Relaxed structures from a DFT study of a Si vacancy near the interface of SiO2 on 4H-SiC(11-20)

They can include metastable forms and reference structures, such as a clean host or a free molecule. Learned potentials proposed many of the starting structures, and made any amorphous part.

A periodic cell (C160H8O114Si211, charge -1, net moment 3 μB), relaxed in HSE06:
493
Lattice="10.6618 10.0772 0 -10.6618 10.0772 0 0.455 0.5969 26.1351" pbc="T T T"
C -2.557 12.193 0.547
C 8.107 12.192 0.54
C -4.242 9.519 0.624
C 6.409 9.526 0.606
Si -7.856 10.229 0.633
Si 2.8 10.228 0.634
C -7.83 12.151 0.595
C 2.823 12.154 0.595
Si 4.573 5.19 0.744
C -6.104 7.076 0.669
C 4.545 7.076 0.662
Si -4.313 7.62 0.679
Si 6.341 7.625 0.663
Si -2.542 10.29 0.733
Si 8.114 10.281 0.731
Si 4.575 15.264 0.739
Si 1.03 2.637 0.782
C 0.94 4.532 0.794
C -4.321 4.598 0.837
Si -0.734 5.353 0.807
C -0.613 7.223 0.751
C -9.574 9.514 0.757
C 1.078 9.515 0.758
Si 1.022 12.715 0.784
Si -4.332 12.807 0.79
Si 6.333 12.804 0.782
C 0.928 14.61 0.795
C -4.331 14.669 0.845
Si -0.751 15.438 0.813
C -0.591 17.302 0.753
Si 1.176 7.671 0.902
Si 1.185 17.747 0.901
C 7.354 7.065 2.087
Si 0.131 0.169 2.23
Si -1.635 2.727 2.15
C -3.386 7.105 2.235
Si -1.611 7.77 2.247
C -6.984 9.613 2.204
C 3.672 9.618 2.197
C -1.644 9.656 2.242
C 9.026 9.662 2.234
Si -5.21 10.224 2.172
Si 0.13 10.246 2.236
Si 5.451 10.213 2.159
Si -6.961 12.742 2.196
Si 3.699 12.743 2.193
Si -1.641 12.81 2.155
Si -1.623 17.853 2.249
C 0.127 2.055 2.27
C 3.686 4.54 2.254
C -1.629 4.62 2.283
Si -3.407 5.22 2.326
Si 1.92 5.163 2.303
Si -6.938 7.71 2.26
Si 3.742 7.719 2.256
C -5.198 12.108 2.272
C 0.12 12.129 2.273
C 5.457 12.12 2.256
C 3.684 14.628 2.252
C -1.637 14.691 2.29
Si 1.911 15.238 2.3
Si -3.419 15.328 2.337
C 1.983 7.032 2.377
C 1.992 17.108 2.383
C -4.302 9.611 3.732
C 6.355 9.767 3.713
C -7.865 12.131 3.748
C 2.796 12.133 3.746
C -2.528 12.159 3.731
C 8.146 12.169 3.725
Si 1.017 2.679 3.802
C -4.31 4.564 3.823
C 1.021 4.56 3.83
Si -0.745 5.211 3.817
Si 4.581 5.199 3.796
C 4.464 7.041 3.79
C -6.043 7.095 3.782
C -0.741 7.113 3.793
Si -4.278 7.728 3.774
Si 1.046 7.715 3.833
C -9.63 9.607 3.77
C 1.032 9.605 3.771
Si -7.86 10.241 3.754
Si 2.808 10.238 3.753
Si -2.533 10.27 3.768
Si 8.127 10.257 3.759
Si 6.353 12.739 3.787
Si -4.309 12.76 3.793
Si 1.016 12.754 3.801
C -4.314 14.649 3.829
C 1.019 14.636 3.828
Si -0.753 15.289 3.816
Si 4.582 15.271 3.79
C -0.737 17.189 3.788
Si 1.037 17.793 3.83
Si 0.132 0.165 5.309
C 0.132 2.056 5.331
Si -1.642 2.69 5.292
C -1.64 4.579 5.339
C 3.688 4.559 5.331
Si -3.416 5.202 5.34
Si 1.921 5.203 5.347
C -3.404 7.1 5.316
Si -6.959 7.719 5.311
Si -1.634 7.73 5.322
Si 3.709 7.724 5.317
C -6.97 9.608 5.296
C -1.646 9.621 5.306
C 3.687 9.611 5.3
C 9.018 9.625 5.301
Si -5.196 10.24 5.288
Si 0.137 10.24 5.312
Si 5.468 10.222 5.275
C -5.198 12.129 5.322
C 0.131 12.129 5.331
C 5.46 12.135 5.325
Si -6.975 12.755 5.299
Si -1.641 12.766 5.296
Si 3.688 12.755 5.295
C -1.638 14.643 5.336
C 3.689 14.648 5.323
Si -3.419 15.283 5.343
Si 1.915 15.278 5.343
Si -1.644 17.812 5.304
C 1.917 7.097 5.366
C 1.929 17.173 5.353
C 7.332 7.039 5.457
C -6.072 7.097 6.845
Si -4.299 7.723 6.845
Si 6.351 7.729 6.837
C -4.308 9.611 6.834
C 6.349 9.615 6.833
Si -7.863 10.24 6.837
Si -2.533 10.247 6.842
Si 2.8 10.242 6.835
Si 8.125 10.243 6.833
C -7.867 12.132 6.838
C -2.536 12.138 6.84
C 2.794 12.137 6.836
C 8.126 12.14 6.837
Si 1.019 2.683 6.864
C -4.306 4.573 6.871
C 1.024 4.571 6.878
Si -0.748 5.207 6.865
Si 4.582 5.201 6.856
C -0.748 7.103 6.861
C 4.582 7.095 6.855
Si 1.027 7.725 6.876
C -9.638 9.613 6.851
C 1.021 9.613 6.855
Si -4.314 12.758 6.858
Si 1.019 12.761 6.863
Si 6.348 12.759 6.853
C -4.313 14.638 6.875
C 1.024 14.649 6.875
Si -0.753 15.289 6.857
Si 4.582 15.279 6.854
C -0.734 17.184 6.854
Si 1.034 17.802 6.87
C 0.125 2.062 8.406
Si -1.65 2.686 8.38
C -1.64 4.575 8.394
C 3.69 4.57 8.395
Si -3.414 5.205 8.395
Si 1.917 5.204 8.405
C -3.41 7.101 8.383
C 1.919 7.1 8.406
C 7.247 7.104 8.393
Si -6.963 7.721 8.374
Si -1.637 7.727 8.388
Si 3.696 7.721 8.377
C -6.976 9.608 8.377
C -1.647 9.616 8.382
C 3.684 9.611 8.378
C 9.013 9.616 8.376
Si -5.201 10.242 8.375
Si 0.129 10.248 8.388
Si 5.461 10.243 8.37
C -5.205 12.133 8.396
C 0.125 12.141 8.406
C 5.458 12.138 8.394
Si -6.981 12.759 8.374
Si -1.65 12.768 8.381
Si 3.682 12.759 8.372
C 3.691 14.648 8.391
C -1.642 14.655 8.391
Si -3.418 15.287 8.391
Si 1.917 15.282 8.401
C 1.926 17.177 8.402
Si -1.64 17.802 8.377
Si 0.127 20.322 8.385
Si 1.012 2.687 9.947
C -4.301 4.574 9.934
C 1.029 4.574 9.944
Si -0.745 5.206 9.919
Si 4.585 5.202 9.924
C -6.067 7.095 9.899
C -0.738 7.102 9.921
C 4.591 7.096 9.904
Si -4.294 7.725 9.911
Si 1.032 7.728 9.931
Si 6.365 7.726 9.915
C -9.649 9.619 9.928
C -4.315 9.614 9.916
C 1.012 9.62 9.931
C 6.344 9.617 9.916
Si -7.872 10.24 9.911
Si -2.54 10.247 9.913
Si 2.791 10.241 9.912
Si 8.121 10.244 9.909
C -7.876 12.132 9.902
C -2.544 12.141 9.922
C 2.786 12.134 9.901
C 8.118 12.14 9.921
Si -4.319 12.764 9.933
Si 1.012 12.766 9.946
Si 6.343 12.761 9.932
C -4.302 14.651 9.934
C 1.029 14.653 9.941
Si -0.746 15.286 9.915
Si 4.586 15.278 9.922
C -0.738 17.18 9.916
Si 1.032 17.804 9.926
C -3.38 7.103 11.44
C 7.281 7.104 11.444
Si -6.957 7.711 11.423
Si 3.705 7.712 11.425
C -6.984 9.601 11.45
C -1.655 9.622 11.449
C 9.006 9.621 11.447
Si -5.221 10.251 11.447
Si 5.441 10.251 11.446
Si -6.996 12.756 11.429
Si 3.666 12.756 11.428
C 0.109 2.079 11.509
Si -1.661 2.689 11.455
C -1.628 4.577 11.452
C 3.695 4.561 11.46
Si -3.405 5.206 11.46
Si 1.93 5.208 11.473
C 1.93 7.103 11.46
Si -1.61 7.735 11.453
C 3.677 9.602 11.451
Si 0.119 10.258 11.467
C -5.22 12.142 11.477
C 5.442 12.143 11.477
C 0.109 12.157 11.508
Si -1.661 12.769 11.455
C 3.696 14.638 11.457
C -1.628 14.656 11.45
Si -3.406 15.284 11.459
Si 1.929 15.286 11.471
C 1.931 17.18 11.456
Si -1.611 17.811 11.45
Si 0.119 20.334 11.465
C -6.01 7.035 12.893
C 4.651 7.035 12.896
Si -4.278 7.74 12.945
Si 6.384 7.74 12.948
C -7.93 12.111 12.908
C 2.732 12.112 12.907
C -4.284 4.57 13.013
C 1.08 4.621 13.046
Si -0.712 5.231 12.961
Si 4.598 5.158 12.998
C -0.706 7.113 12.996
Si 1.075 7.744 13.006
C -4.358 9.63 12.979
C 0.998 9.621 13.003
C 6.303 9.63 12.98
Si -7.898 10.232 12.98
Si -2.579 10.228 12.977
Si 2.764 10.232 12.981
Si 8.082 10.227 12.975
C -2.58 12.125 12.988
C 8.082 12.124 12.988
Si -4.334 12.764 13.029
Si 6.328 12.764 13.028
C -4.284 14.647 13.014
C 1.08 14.699 13.044
Si 4.597 15.235 12.997
Si -0.712 15.309 12.959
C -0.706 17.191 12.995
Si 1.074 17.821 13.003
C 0.998 19.697 13.001
Si 1.014 2.723 13.056
Si 1.014 12.801 13.055
Si -1.687 2.733 14.432
Si -6.802 7.685 14.388
Si 3.86 7.685 14.39
Si -7.094 12.673 14.426
Si 3.568 12.674 14.425
Si -1.686 12.811 14.432
C -1.627 4.613 14.468
Si -3.378 5.304 14.487
C -3.401 7.164 14.494
C 2.078 7.21 14.527
C 7.261 7.164 14.496
Si -1.641 7.703 14.515
C -6.948 9.526 14.477
C 3.713 9.527 14.478
C -1.676 9.559 14.457
C 8.986 9.559 14.456
Si 0.033 10.22 14.499
Si 10.695 10.219 14.498
C -1.627 14.691 14.468
Si -3.378 15.381 14.488
C 2.078 17.287 14.525
Si -1.641 17.78 14.514
C 0.057 2.04 14.586
C 3.723 4.499 14.582
Si 1.992 5.329 14.589
Si -5.219 10.224 14.565
Si 5.443 10.225 14.565
C -5.307 12.121 14.556
C 0.058 12.118 14.585
C 5.355 12.122 14.556
C 3.724 14.577 14.58
Si 1.992 15.407 14.587
H -2.168 9.935 15.36
H 8.493 9.935 15.359
H -7.784 12.164 15.627
H 2.877 12.165 15.626
O -5.902 7.274 15.725
O 4.76 7.275 15.728
O -4.233 5.013 15.849
O 0.96 5.064 15.816
O -0.963 6.925 15.839
O -7.606 9.484 15.784
O -4.463 9.473 15.819
O 3.055 9.485 15.785
O 6.199 9.474 15.82
O -4.233 15.089 15.849
O 0.961 15.142 15.814
O -0.961 17.003 15.838
O 0.56 19.545 15.849
Si -0.646 5.319 15.899
O 0.559 9.468 15.85
O -5.186 12.77 15.852
O 5.476 12.772 15.852
Si -0.645 15.397 15.897
Si 1.784 18.491 15.949
O 0.332 2.439 15.973
Si -4.368 7.829 15.962
Si 6.295 7.83 15.963
Si 1.784 8.415 15.95
O -2.205 12.424 15.956
O 8.454 12.423 15.956
O 0.334 12.517 15.972
Si -5.673 14.357 15.978
Si 4.989 14.358 15.977
Si -0.977 2.817 16.928
Si -0.973 12.895 16.928
O -1.059 4.435 17.203
O -1.057 14.513 17.203
O 1.662 7.63 17.345
O 1.665 17.706 17.344
O 4.361 4.594 17.418
O -3.727 7.508 17.422
O 6.936 7.508 17.423
O 4.362 14.674 17.418
O -0.978 2.091 18.334
O -0.97 12.167 18.333
Si 1.717 7.811 18.945
Si -3.506 8.129 18.914
Si 7.154 8.128 18.916
Si 1.717 17.889 18.944
O -2.068 8.884 18.983
O 8.594 8.88 18.988
Si -6.118 14.365 18.983
Si 4.545 14.366 18.983
O -7.374 8.067 19.229
O 3.287 8.069 19.229
O -4.817 9.053 19.152
O 5.845 9.054 19.152
O 0.608 8.926 19.344
O -6.68 12.91 19.306
O 3.98 12.911 19.302
O 0.609 19.003 19.34
O -4.557 14.406 19.366
O 6.106 14.406 19.366
O -6.932 10.456 19.626
O 3.729 10.457 19.627
O 1.39 6.489 19.828
O 1.392 16.567 19.829
Si -1.343 2.136 19.903
O 3.734 5.348 19.863
Si -6.263 9.038 19.865
Si 4.399 9.039 19.866
Si -1.34 12.214 19.9
O 3.736 15.426 19.866
Si -0.84 9.226 20.004
Si -0.838 19.301 20.006
O -3.468 7.081 20.133
O 7.188 7.078 20.132
O -2.888 12.561 20.134
O 7.771 12.56 20.142
O 1.716 1.99 20.278
Si -7.355 11.834 20.268
Si 3.306 11.835 20.266
O 1.715 12.069 20.278
O -0.983 10.759 20.447
O 9.679 10.758 20.447
Si -3.789 13.787 20.649
O -0.483 3.219 20.728
O -0.483 13.299 20.727
Si 6.872 13.789 20.651
Si 2.463 5.721 20.779
Si 2.464 15.8 20.781
Si 0.995 2.994 21.318
O -2.929 4.884 21.33
Si 0.995 13.074 21.318
O -2.932 14.958 21.332
O 1.755 4.414 21.385
O -0.932 8.439 21.401
O -6.078 8.666 21.423
O 4.583 8.664 21.422
O 1.756 14.493 21.386
O -0.921 18.517 21.403
Si -3.488 6.369 21.584
Si -3.489 16.446 21.585
O -6.925 11.864 21.819
O 3.735 11.87 21.817
O -4.843 13.316 21.752
O 5.813 13.332 21.755
O 3.02 6.622 22.006
O 3.021 16.701 22.009
O -5.004 6.384 22.157
O 5.657 6.386 22.161
Si -6.256 7.382 22.391
Si 4.402 7.382 22.391
O -2.551 7.029 22.719
Si -5.646 12.295 22.688
Si 5.014 12.3 22.685
O -2.543 17.104 22.71
O 1.016 2.331 22.799
Si -1.669 8.374 22.83
O 1.009 12.413 22.801
Si -1.665 18.449 22.831
O -4.742 11.021 23.018
O 5.926 11.027 22.998
O -2.662 9.597 23.15
O 8.002 9.597 23.141
O -6.26 7.892 23.916
O 4.383 7.894 23.913
Si 7.211 10.756 23.943
O -0.53 8.288 23.979
Si -3.452 10.754 23.957
O -2.566 12.112 23.966
O 8.101 12.113 23.951
O -6.119 12.999 24.046
O 4.538 12.994 24.047
O -0.527 18.365 23.982
O -0.611 3.782 24.078
O -0.618 13.865 24.084
Si 0.867 3.146 24.186
Si 0.861 13.228 24.188
O 2.234 4.026 24.363
O 2.23 14.106 24.363
O -3.056 4.564 24.463
O -3.067 14.638 24.471
Si -2.004 3.308 24.782
Si -2.011 13.393 24.789
Si 3.648 3.67 25.145
Si 3.643 13.745 25.145
O 7.395 7.403 25.43
Si -6.693 8.348 25.395
Si 3.955 8.345 25.395
Si -0.361 8.979 25.425
O -4.171 10.472 25.407
O 6.488 10.493 25.39
Si -0.355 19.053 25.43
Si -2.885 5.79 25.537
O -3.206 7.409 25.486
O -6.78 9.984 25.497
O 3.869 9.983 25.495
O -1.517 10.109 25.546
O 9.15 10.106 25.543
Si -2.908 15.877 25.541
O 0.773 2.455 25.648
O 4.321 5.094 25.556
O 0.959 9.959 25.554
O 0.767 12.534 25.648
O 4.325 15.169 25.554
O 0.969 20.033 25.553
O -1.278 5.644 25.708
O 2.463 7.747 25.712
H 6.023 12.977 25.743
O -1.297 15.738 25.714
O 2.485 17.82 25.718
H -4.644 12.955 25.76
H 1.921 5.53 26.061
H 1.907 15.606 26.06

A periodic cell (C160H8O114Si211, charge -2, net moment 2 μB), relaxed in HSE06:
493
Lattice="10.6618 10.0772 0 -10.6618 10.0772 0 0.455 0.5969 26.1351" pbc="T T T"
C -2.554 12.19 0.547
C 8.108 12.187 0.536
C -4.237 9.516 0.626
C 6.411 9.513 0.593
Si -7.853 10.228 0.634
Si 2.804 10.222 0.637
C -7.829 12.149 0.596
C 2.825 12.15 0.596
Si 4.578 5.188 0.744
C -6.096 7.074 0.672
C 4.549 7.071 0.661
Si -4.307 7.617 0.684
Si 6.374 7.595 0.651
Si -2.538 10.29 0.735
Si 8.114 10.268 0.728
Si 4.578 15.262 0.742
C -0.565 17.302 0.744
Si 1.032 2.634 0.787
C 0.942 4.529 0.798
C -4.319 4.594 0.84
Si -0.73 5.349 0.811
C -0.609 7.219 0.756
C -9.566 9.513 0.753
C 1.081 9.511 0.762
Si 1.022 12.716 0.787
Si -4.333 12.805 0.788
Si 6.336 12.799 0.784
C 0.923 14.608 0.791
C -4.338 14.655 0.835
Si -0.764 15.446 0.81
Si 1.182 7.667 0.908
Si 1.195 17.742 0.894
C 7.362 7.057 2.025
Si -1.634 2.72 2.15
Si 5.456 10.199 2.148
Si 0.128 0.159 2.227
C -3.382 7.101 2.239
C -6.982 9.61 2.206
C 3.676 9.613 2.2
C -1.642 9.653 2.244
C 9.026 9.655 2.228
Si -5.209 10.224 2.174
Si 0.133 10.244 2.238
Si -6.956 12.742 2.198
Si 3.702 12.739 2.194
Si -1.64 12.815 2.156
Si -1.664 17.828 2.224
C 0.128 2.049 2.271
C 3.687 4.537 2.256
C -1.627 4.616 2.285
Si -3.405 5.216 2.33
Si 1.926 5.16 2.308
Si -6.938 7.707 2.263
Si 3.757 7.711 2.254
Si -1.607 7.768 2.251
C -5.197 12.104 2.273
C 0.122 12.124 2.273
C 5.459 12.113 2.256
C 3.684 14.625 2.252
C -1.636 14.683 2.286
Si 1.906 15.236 2.297
Si -3.414 15.369 2.307
C 1.989 7.029 2.383
C 1.995 17.105 2.383
C -4.3 9.608 3.733
C 6.353 9.796 3.72
C -7.865 12.128 3.749
C 2.797 12.13 3.747
C -2.527 12.157 3.731
C 8.148 12.166 3.725
Si 1.018 2.674 3.803
C -4.311 4.56 3.825
C 1.022 4.557 3.833
Si -0.743 5.208 3.819
Si 4.594 5.195 3.798
C 4.449 7.033 3.803
C -6.042 7.092 3.784
C -0.738 7.11 3.796
Si -4.278 7.726 3.775
Si 1.051 7.712 3.837
C -9.632 9.603 3.769
C 1.034 9.603 3.775
Si -7.863 10.238 3.754
Si 2.813 10.234 3.756
Si 8.136 10.249 3.756
Si -2.533 10.272 3.768
Si 6.354 12.732 3.789
Si -4.305 12.777 3.788
Si 1.015 12.755 3.801
C 1.016 14.634 3.827
C -4.305 14.653 3.817
Si -0.764 15.292 3.809
Si 4.581 15.268 3.79
C -0.751 17.188 3.78
Si 1.019 17.787 3.825
Si 0.127 0.157 5.308
C 0.132 2.052 5.332
Si -1.642 2.686 5.292
C -1.64 4.576 5.341
C 3.689 4.555 5.334
Si -3.417 5.199 5.341
Si 1.925 5.201 5.348
C -3.403 7.098 5.318
Si -6.964 7.718 5.309
Si -1.633 7.729 5.323
Si 3.712 7.718 5.328
C -6.97 9.607 5.297
C -1.645 9.619 5.307
C 3.688 9.608 5.305
C 9.016 9.62 5.302
Si -5.196 10.243 5.285
Si 0.137 10.241 5.312
Si 5.47 10.219 5.287
C -5.196 12.13 5.32
C 0.129 12.129 5.332
C 5.459 12.136 5.331
Si -6.973 12.755 5.298
Si -1.646 12.776 5.293
Si 3.688 12.755 5.296
C -1.645 14.647 5.333
C 3.687 14.647 5.324
Si -3.428 15.328 5.336
Si 1.911 15.278 5.34
Si -1.69 17.794 5.299
C 1.915 7.096 5.374
C 7.299 7.057 5.442
C 1.925 17.173 5.35
C -6.074 7.096 6.845
Si -4.301 7.724 6.844
Si 6.37 7.711 6.823
C -4.309 9.611 6.834
C 6.35 9.613 6.842
Si -7.865 10.239 6.835
Si -2.534 10.25 6.84
Si 2.8 10.24 6.837
Si 8.122 10.239 6.83
C -7.867 12.13 6.84
C -2.537 12.139 6.84
C 2.792 12.136 6.839
C 8.125 12.14 6.839
Si -0.761 15.296 6.849
Si 1.019 2.68 6.863
C -4.307 4.573 6.874
C 1.023 4.569 6.88
Si -0.748 5.206 6.865
Si 4.584 5.202 6.856
C -0.75 7.102 6.865
C 4.582 7.093 6.866
Si 1.026 7.723 6.879
C -9.638 9.612 6.852
C 1.02 9.613 6.859
Si -4.315 12.767 6.853
Si 1.016 12.763 6.861
Si 6.347 12.757 6.855
C -4.316 14.639 6.873
C 1.02 14.65 6.874
Si 4.58 15.278 6.853
C -0.733 17.187 6.853
Si 1.027 17.799 6.867
C 0.124 2.061 8.407
Si -1.651 2.684 8.379
C -1.641 4.574 8.396
C 3.687 4.569 8.398
Si -3.415 5.205 8.395
Si 1.917 5.204 8.405
C -3.411 7.101 8.384
C 1.917 7.1 8.411
C 7.241 7.108 8.414
Si -6.965 7.72 8.373
Si -1.639 7.728 8.388
Si 3.698 7.719 8.379
C -6.976 9.608 8.377
C -1.649 9.616 8.383
C 3.683 9.611 8.383
C 9.012 9.616 8.378
Si -5.202 10.243 8.372
Si 0.127 10.249 8.388
Si 5.462 10.239 8.371
C -5.205 12.133 8.396
C 0.123 12.142 8.407
C 5.456 12.138 8.398
Si -6.981 12.76 8.373
Si -1.653 12.772 8.378
Si 3.68 12.759 8.371
C 3.689 14.648 8.392
C -1.645 14.657 8.39
Si -3.422 15.295 8.385
Si 1.913 15.283 8.398
C 1.926 17.178 8.402
Si -1.646 17.798 8.372
Si 0.124 20.32 8.382
Si 1.011 2.686 9.945
C -4.303 4.574 9.935
C 1.027 4.574 9.947
Si -0.746 5.206 9.919
Si 4.584 5.203 9.923
C -6.068 7.095 9.901
C -0.74 7.102 9.923
C 4.589 7.096 9.912
Si -4.296 7.726 9.91
Si 1.031 7.728 9.931
Si 6.366 7.726 9.921
C -9.65 9.619 9.929
C -4.316 9.615 9.916
C 1.011 9.621 9.933
C 6.342 9.618 9.923
Si -7.873 10.239 9.909
Si -2.541 10.248 9.911
Si 2.79 10.241 9.912
Si 8.12 10.242 9.907
C -7.878 12.131 9.903
C -2.545 12.142 9.922
C 2.784 12.134 9.904
C 8.116 12.14 9.922
Si -4.321 12.766 9.93
Si 1.01 12.767 9.944
Si 6.341 12.761 9.932
C -4.304 14.652 9.936
C 1.026 14.653 9.942
Si -0.75 15.288 9.911
Si 4.584 15.279 9.921
C -0.739 17.181 9.919
Si 1.03 17.804 9.924
C -3.381 7.103 11.441
Si -6.959 7.712 11.421
Si 3.703 7.712 11.427
C -1.657 9.622 11.45
C 9.005 9.622 11.448
Si -5.222 10.252 11.445
Si 5.44 10.251 11.448
Si -6.997 12.756 11.427
Si 3.664 12.756 11.428
Si -1.613 17.811 11.449
C 0.107 2.079 11.51
Si -1.663 2.689 11.454
C -1.63 4.577 11.454
C 3.694 4.561 11.462
Si -3.406 5.206 11.459
Si 1.928 5.209 11.473
C 1.928 7.103 11.463
C 7.28 7.105 11.455
Si -1.612 7.735 11.453
C -6.985 9.601 11.451
C 3.675 9.603 11.455
Si 0.118 10.259 11.467
C -5.221 12.143 11.477
C 5.44 12.144 11.48
C 0.107 12.158 11.51
Si -1.663 12.77 11.453
C 3.694 14.639 11.459
C -1.63 14.657 11.451
Si -3.408 15.286 11.458
Si 1.927 15.287 11.469
C 1.93 17.181 11.457
Si 0.117 20.333 11.464
C -6.011 7.036 12.894
C 4.649 7.036 12.901
Si -4.279 7.741 12.944
C -7.932 12.111 12.908
C 2.729 12.113 12.909
C -4.286 4.571 13.015
C 1.078 4.622 13.047
Si -0.714 5.231 12.96
Si 4.596 5.159 12.998
C -0.708 7.114 12.998
Si 1.073 7.745 13.006
Si 6.383 7.74 12.952
C -4.359 9.63 12.98
C 0.996 9.621 13.005
C 6.301 9.632 12.984
Si -7.899 10.232 12.979
Si -2.581 10.229 12.976
Si 2.763 10.233 12.982
Si 8.081 10.226 12.975
C -2.582 12.125 12.989
C 8.08 12.124 12.989
Si -4.336 12.765 13.027
Si 6.326 12.764 13.029
C -4.286 14.648 13.017
C 1.079 14.7 13.044
Si 4.596 15.236 12.996
Si -0.714 15.31 12.958
C -0.707 17.192 12.997
Si 1.073 17.822 13.002
C 0.997 19.698 13.002
Si 1.012 2.723 13.054
Si 1.012 12.802 13.054
Si -1.688 2.733 14.431
Si -6.802 7.685 14.387
Si 3.858 7.686 14.392
Si -7.096 12.674 14.425
Si 3.566 12.675 14.425
Si -1.688 12.812 14.431
C -1.629 4.614 14.469
Si -3.38 5.305 14.487
C -3.402 7.165 14.494
C 2.075 7.211 14.529
C 7.26 7.165 14.502
Si -1.642 7.704 14.514
C -6.949 9.527 14.476
C 3.711 9.528 14.481
C -1.678 9.56 14.458
C 8.985 9.559 14.457
Si 0.031 10.221 14.5
Si 10.694 10.219 14.498
C -1.628 14.692 14.469
Si -3.381 15.382 14.489
C 2.077 17.288 14.525
Si -1.642 17.781 14.515
C 0.056 2.041 14.585
C 3.721 4.499 14.583
Si 1.99 5.33 14.588
Si -5.22 10.225 14.563
Si 5.441 10.226 14.566
C -5.309 12.121 14.556
C 0.056 12.119 14.586
C 5.353 12.123 14.558
C 3.722 14.578 14.581
Si 1.99 15.407 14.585
H -2.171 9.936 15.361
H 8.492 9.936 15.36
H -7.784 12.164 15.627
H 2.877 12.168 15.628
O -5.902 7.276 15.727
O 4.757 7.278 15.732
O -4.234 5.015 15.85
O 0.958 5.066 15.817
O -0.966 6.927 15.84
O -7.607 9.485 15.784
O -4.465 9.475 15.819
O 3.052 9.486 15.788
O 6.196 9.477 15.823
O 0.96 15.143 15.815
O -0.962 17.005 15.84
O 0.559 19.546 15.85
Si -0.648 5.321 15.897
Si 1.781 8.415 15.95
O 0.556 9.469 15.852
O -5.186 12.771 15.852
O 5.474 12.774 15.854
O -4.235 15.089 15.851
Si -0.646 15.398 15.897
Si 1.783 18.492 15.947
O 0.331 2.441 15.973
Si -4.367 7.831 15.96
Si 6.293 7.833 15.965
O -2.207 12.426 15.957
O 8.454 12.425 15.957
O 0.332 12.518 15.974
Si -5.674 14.356 15.976
Si 4.987 14.36 15.977
Si -0.977 2.82 16.927
Si -0.976 12.897 16.928
O -1.06 4.437 17.203
O -1.057 14.514 17.203
O 1.66 7.629 17.345
O 1.667 17.708 17.344
O 4.358 4.593 17.416
O -3.722 7.51 17.419
O 6.934 7.513 17.424
O 4.361 14.676 17.418
O -0.975 2.094 18.333
O -0.974 12.169 18.333
Si 1.723 7.809 18.944
Si -3.499 8.13 18.912
Si 7.154 8.132 18.917
Si 1.72 17.895 18.943
O -2.061 8.886 18.983
O 8.595 8.88 18.99
Si -6.117 14.362 18.981
Si 4.547 14.367 18.984
O -4.81 9.053 19.149
O -7.371 8.073 19.227
O 3.293 8.069 19.221
O 5.847 9.062 19.153
O 0.615 8.923 19.345
O -6.698 12.916 19.306
O 3.993 12.908 19.3
O 0.611 19.011 19.333
O -4.554 14.386 19.356
O 6.108 14.416 19.366
O -6.919 10.461 19.618
O 3.723 10.456 19.63
O 1.399 6.485 19.825
O 1.394 16.577 19.832
Si -1.341 2.14 19.902
O 3.748 5.355 19.861
Si -6.256 9.041 19.863
Si 4.4 9.04 19.867
Si -1.336 12.214 19.903
O 3.731 15.423 19.864
Si -0.833 9.225 20.006
Si -0.835 19.305 20.006
O -3.459 7.083 20.13
O 7.181 7.073 20.123
O -2.885 12.552 20.142
O 7.773 12.567 20.136
O 1.715 1.973 20.285
Si -7.354 11.83 20.271
Si 3.311 11.839 20.268
O 1.721 12.084 20.276
O -0.971 10.76 20.446
O 9.677 10.762 20.443
Si -3.789 13.78 20.648
O -0.477 3.221 20.725
O -0.48 13.301 20.725
Si 6.873 13.794 20.651
Si 2.473 5.718 20.777
Si 2.465 15.807 20.784
Si 0.999 2.988 21.32
O -2.923 4.886 21.327
Si 0.997 13.081 21.322
O -2.934 14.957 21.32
O 1.769 4.404 21.372
O -0.925 8.439 21.401
O -6.072 8.67 21.42
O 4.582 8.662 21.42
O 1.751 14.504 21.39
O -0.906 18.524 21.402
Si -3.481 6.372 21.583
Si -3.486 16.445 21.581
O -4.848 13.317 21.748
O -6.919 11.855 21.819
O 3.74 11.874 21.817
O 5.812 13.339 21.752
O 3.024 6.618 22.004
O 3.029 16.708 22.008
O -4.999 6.388 22.148
O 5.662 6.388 22.159
Si -6.248 7.388 22.392
Si 4.405 7.382 22.396
O -2.545 7.03 22.716
Si -5.643 12.294 22.692
Si 5.021 12.302 22.686
O -2.525 17.102 22.685
O 1.016 2.331 22.801
Si -1.663 8.376 22.833
O 1.012 12.415 22.799
Si -1.656 18.451 22.831
O -4.731 11.025 23.019
O 5.938 11.031 22.986
O -2.657 9.598 23.144
O 8.008 9.598 23.128
O -6.241 7.899 23.915
O 4.373 7.897 23.912
Si 7.221 10.756 23.939
O 8.109 12.117 23.938
O -0.525 8.288 23.981
Si -3.441 10.755 23.961
O -2.551 12.108 23.967
O -6.124 12.998 24.044
O 4.544 12.995 24.047
O -0.519 18.368 23.977
O -0.609 3.783 24.076
O -0.612 13.865 24.085
Si 0.867 3.146 24.191
Si 0.864 13.228 24.192
O 2.234 4.024 24.359
O 2.238 14.101 24.359
O -3.052 4.565 24.463
O -3.066 14.629 24.465
Si -2.002 3.306 24.783
Si -2.008 13.397 24.794
Si 3.648 3.671 25.149
Si 3.647 13.741 25.15
O 7.325 7.38 25.345
Si 3.961 8.337 25.404
Si -6.678 8.352 25.397
Si -0.357 8.976 25.432
O -4.163 10.46 25.405
O 6.494 10.508 25.381
Si -0.345 19.048 25.434
Si -2.882 5.786 25.543
O -3.201 7.406 25.489
O -6.766 9.988 25.498
O 3.871 9.979 25.496
O -1.517 10.103 25.547
O 9.157 10.104 25.535
Si -2.924 15.882 25.532
O 0.977 20.037 25.547
O 4.312 5.095 25.555
O 0.96 9.958 25.558
O 0.774 12.529 25.648
O 4.33 15.166 25.554
O 0.772 2.456 25.651
O -1.274 5.642 25.711
O 2.461 7.746 25.713
H 6.023 12.98 25.744
O -1.309 15.747 25.707
O 2.504 17.82 25.711
H -4.64 12.927 25.763
H 1.925 5.528 26.067
H 1.905 15.603 26.058
